Relaxed structures: I4/mmm Ba2SnO4(001) on P41212 TeO2(101)

5 cells of Ba2SnO4(001) on 2 of TeO2(101), with [120] along [10-1]; the film is strained by +3.1% and −3.1% in the plane and +0.3% along its normal. The learned potential PET-MAD placed the film on the substrate, for up to three pairs of terminations. DFT then relaxed up to 6 Å on each side of the interface, with the rest of the substrate held and the rest of the film rigid, and the same atoms of each slab alone.

The interface (30 Ba, 140 O, 15 Sn and 40 Te atoms), relaxed in r2SCAN+rVV10:
225
Lattice="0 8.9761 0 -9.5518 0 0 0 0 53.76" pbc="T T F"
O -5.684 0.232 7.44
O -0.908 0.232 7.44
Te -4.819 7.467 7.541
Te -0.043 7.467 7.541
O -8.831 5.413 7.683
O -4.055 5.413 7.683
O -5.524 2.971 7.94
O -0.748 2.971 7.94
Te -6.876 1.696 8.27
Te -2.1 1.696 8.27
O -6.179 6.709 8.62
O -1.404 6.709 8.62
O -8.517 8.15 9.028
O -3.741 8.15 9.028
Te -9.382 4.393 9.165
Te -4.606 4.393 9.165
O -7.988 3.124 9.42
O -3.212 3.124 9.42
O -6.44 1.051 10.008
O -1.664 1.051 10.008
O -7.931 5.573 10.312
O -3.155 5.573 10.312
Te -7.28 7.318 10.302
Te -2.504 7.318 10.302
Te -4.866 1.395 11.452
Te -0.091 1.395 11.452
O -8.893 7.744 11.613
O -4.117 7.744 11.613
O -5.422 3.183 11.663
O -0.646 3.183 11.663
O -5.924 5.796 12.171
O -1.148 5.796 12.171
Te -7.055 4.29 12.473
Te -2.279 4.29 12.473
O -6.008 0.507 12.676
O -1.233 0.507 12.676
O -8.396 1.86 13.096
O -3.62 1.86 13.096
Te -9.443 7.053 13.299
Te -4.667 7.053 13.299
O -8.319 5.567 13.586
O -3.543 5.567 13.586
O -7.82 8.14 14.109
O -3.044 8.14 14.109
O -6.507 3.693 14.175
O -1.731 3.693 14.175
Te -7.273 0.957 14.31
Te -2.497 0.957 14.31
Te -4.885 3.952 15.506
Te -0.109 3.952 15.506
O -8.895 1.215 15.641
O -4.119 1.215 15.641
O -5.432 5.744 15.706
O -0.656 5.744 15.706
O -5.931 8.317 16.229
O -1.155 8.317 16.229
Te -7.055 6.831 16.517
Te -2.279 6.831 16.517
O -6.008 3.049 16.72
O -1.233 3.049 16.72
O -8.396 4.401 17.139
O -3.62 4.401 17.139
Te -9.443 0.618 17.343
Te -4.667 0.618 17.343
O -8.319 8.109 17.63
O -3.543 8.109 17.63
O -7.82 1.705 18.153
O -3.044 1.705 18.153
O -6.507 6.234 18.218
O -1.731 6.234 18.218
Te -7.273 3.498 18.354
Te -2.497 3.498 18.354
Te -4.885 6.493 19.549
Te -0.109 6.493 19.549
O -8.895 3.756 19.684
O -4.119 3.756 19.684
O -5.432 8.285 19.75
O -0.656 8.285 19.75
O -5.931 1.882 20.273
O -1.155 1.882 20.273
Te -7.055 0.396 20.56
Te -2.279 0.396 20.56
O -6.008 5.59 20.764
O -1.233 5.59 20.764
O -8.396 6.942 21.183
O -3.62 6.942 21.183
Te -9.442 3.142 21.399
Te -4.641 3.157 21.406
O -8.311 1.645 21.69
O -3.552 1.646 21.702
O -7.817 4.239 22.202
O -3.056 4.25 22.202
O -1.689 8.692 22.207
O -6.412 8.745 22.252
Te -7.284 6.023 22.406
Te -2.474 6.039 22.388
Te -0.207 0.112 23.64
O -0.826 1.881 23.62
Te -5.061 0.03 23.704
O -8.903 6.299 23.819
O -4.057 6.334 23.82
O -5.572 1.825 23.947
O -1.151 4.384 24.349
O -5.87 4.461 24.413
O -1.512 8.231 24.703
Te -2.306 2.905 24.808
Te -7.098 3.012 24.808
O -6.202 8.053 24.776
O -8.638 0.86 25.316
Te -4.647 5.682 25.475
Te 0 5.668 25.467
O -3.542 4.223 25.915
O -8.183 4.481 25.965
O -3.81 0.245 26.328
O -1.522 2.378 26.356
O -6.561 2.409 26.465
O -2.862 6.634 26.503
O -8.535 7.355 26.518
Te -7.553 0.022 26.613
Te -2.203 8.391 26.694
O -8.37 0.676 28.233
Ba -7.066 3.73 28.736
O -2.438 8.151 28.846
Ba -5.015 0.16 28.866
Ba -1.354 2.02 28.861
Ba -3.284 5.314 28.88
O -6.114 6.25 28.918
O -4.239 2.792 28.99
O -0.485 4.576 28.962
Ba -9.054 7.076 29.075
O -6.23 1.82 30.841
O -8.965 2.693 30.765
O -7.168 8.159 30.813
O -0.403 0.055 30.885
Sn -6.138 6.347 30.919
O -3.279 0.943 30.953
Sn -4.255 2.753 30.975
Sn -0.419 4.516 30.969
O -8.065 5.425 31.003
O -1.406 6.347 31.004
O -4.232 7.261 30.958
Sn -2.34 8.138 30.968
Sn -8.076 0.937 31.054
O -2.32 3.633 31.051
O -5.19 4.552 31.102
Ba -5.19 0.043 32.889
Ba -1.411 1.837 32.901
Ba -7.098 3.669 32.874
Ba -3.299 5.452 32.883
Ba -9.017 7.202 32.912
O -4.296 2.673 33.03
O -0.359 4.472 33.02
O -6.201 6.439 32.997
O -2.311 8.16 33.036
O -8.09 0.945 33.069
O -5.206 0.051 35.534
O -1.385 1.846 35.534
O -7.116 3.641 35.534
O -3.295 5.436 35.534
O -9.026 7.232 35.534
Ba -8.07 0.949 35.654
Ba -4.249 2.744 35.654
Ba -0.428 4.539 35.654
Ba -6.159 6.335 35.654
Ba -2.339 8.13 35.654
Sn -5.205 0.051 37.608
O -0.428 0.052 37.606
O -3.295 0.949 37.608
O -6.159 1.847 37.606
Sn -1.385 1.847 37.608
O -9.026 2.744 37.608
Sn -7.116 3.642 37.608
O -2.338 3.642 37.606
O -5.205 4.54 37.608
O -8.069 5.437 37.606
Sn -3.295 5.437 37.608
O -1.385 6.335 37.608
Sn -9.026 7.232 37.608
O -4.249 7.233 37.606
O -7.116 8.13 37.608
Ba -8.07 0.949 39.56
Ba -4.249 2.744 39.56
Ba -0.429 4.54 39.56
Ba -6.16 6.335 39.56
Ba -2.339 8.13 39.56
O -5.206 0.051 39.683
O -1.386 1.846 39.683
O -7.117 3.642 39.683
O -3.296 5.437 39.683
O -9.027 7.232 39.683
O -8.072 0.952 42.183
O -4.252 2.748 42.183
O -0.431 4.543 42.183
O -6.162 6.338 42.183
O -2.341 8.133 42.183
Ba -5.208 0.05 42.308
Ba -1.388 1.845 42.308
Ba -7.119 3.64 42.308
Ba -3.298 5.436 42.308
Ba -9.029 7.231 42.308
O -3.299 0.949 44.246
O -9.03 2.744 44.246
O -5.209 4.539 44.246
O -1.388 6.334 44.246
O -7.119 8.13 44.246
O -0.431 0.052 44.26
Sn -8.072 0.95 44.256
O -6.162 1.847 44.26
Sn -4.251 2.746 44.256
O -2.341 3.642 44.26
Sn -0.43 4.541 44.256
O -8.072 5.437 44.26
Sn -6.161 6.336 44.256
O -4.252 7.233 44.26
Sn -2.341 8.131 44.256
Ba -5.202 0.05 46.201
Ba -1.382 1.845 46.201
Ba -7.113 3.64 46.201
Ba -3.292 5.435 46.201
Ba -9.023 7.231 46.201
O -8.076 0.949 46.297
O -4.255 2.744 46.297
O -0.434 4.539 46.297
O -6.165 6.335 46.297
O -2.345 8.13 46.297

The strained slab of I4/mmm Ba2SnO4(001) alone (30 Ba, 60 O and 15 Sn atoms), relaxed in r2SCAN+rVV10:
105
Lattice="0 8.9761 0 -9.5518 0 0 0 0 30.72" pbc="T T F"
O -8.075 0.961 6.666
O -4.254 2.756 6.666
O -0.433 4.551 6.666
O -6.164 6.346 6.666
O -2.344 8.141 6.666
Ba -5.208 0.063 6.777
Ba -1.387 1.858 6.777
Ba -7.118 3.654 6.777
Ba -3.297 5.449 6.777
Ba -9.028 7.244 6.777
O -0.433 0.063 8.705
Sn -8.074 0.961 8.707
O -3.298 0.961 8.717
O -6.164 1.858 8.705
O -9.029 2.756 8.717
Sn -4.253 2.756 8.707
O -2.343 3.653 8.705
O -5.208 4.551 8.717
Sn -0.432 4.551 8.707
O -8.074 5.449 8.705
Sn -6.164 6.346 8.707
O -1.388 6.346 8.717
O -4.253 7.244 8.705
O -7.119 8.142 8.717
Sn -2.343 8.142 8.707
Ba -5.208 0.063 10.664
Ba -1.387 1.858 10.664
Ba -7.118 3.654 10.664
Ba -3.298 5.449 10.664
Ba -9.029 7.244 10.664
O -8.074 0.961 10.779
O -4.253 2.756 10.779
O -0.433 4.551 10.779
O -6.164 6.346 10.779
O -2.343 8.142 10.779
O -5.208 0.063 13.287
O -1.388 1.858 13.287
O -7.119 3.653 13.287
O -3.298 5.449 13.287
O -9.029 7.244 13.287
Ba -8.072 0.961 13.408
Ba -4.252 2.756 13.408
Ba -0.431 4.551 13.408
Ba -6.162 6.347 13.408
Ba -2.341 8.142 13.408
Sn -5.208 0.063 15.361
O -0.431 0.064 15.36
O -3.298 0.961 15.361
O -6.162 1.859 15.36
Sn -1.387 1.859 15.361
O -9.029 2.756 15.361
Sn -7.118 3.654 15.361
O -2.341 3.654 15.36
O -5.208 4.551 15.361
O -8.072 5.449 15.36
Sn -3.298 5.449 15.361
O -1.387 6.347 15.361
Sn -9.029 7.244 15.361
O -4.252 7.245 15.36
O -7.118 8.142 15.361
Ba -8.073 0.961 17.313
Ba -4.252 2.756 17.313
Ba -0.431 4.551 17.313
Ba -6.163 6.347 17.313
Ba -2.342 8.142 17.313
O -5.209 0.063 17.436
O -1.388 1.858 17.436
O -7.12 3.654 17.436
O -3.299 5.449 17.436
O -9.03 7.244 17.436
O -8.075 0.964 19.937
O -4.254 2.76 19.937
O -0.434 4.555 19.937
O -6.165 6.35 19.937
O -2.344 8.145 19.937
Ba -5.211 0.062 20.061
Ba -1.391 1.857 20.061
Ba -7.122 3.652 20.061
Ba -3.301 5.448 20.061
Ba -9.032 7.243 20.061
O -0.434 0.064 22.014
Sn -8.075 0.962 22.009
O -3.301 0.961 22
O -6.165 1.859 22.014
O -9.032 2.756 22
Sn -4.254 2.758 22.009
O -2.344 3.654 22.014
O -5.212 4.551 22
Sn -0.433 4.553 22.009
O -8.075 5.449 22.014
Sn -6.164 6.348 22.009
O -1.391 6.346 22
O -4.255 7.245 22.014
O -7.122 8.142 22
Sn -2.344 8.143 22.009
Ba -5.205 0.062 23.954
Ba -1.384 1.857 23.954
Ba -7.115 3.652 23.954
Ba -3.295 5.447 23.954
Ba -9.026 7.242 23.954
O -8.078 0.961 24.05
O -4.258 2.756 24.05
O -0.437 4.551 24.05
O -6.168 6.347 24.05
O -2.347 8.142 24.05
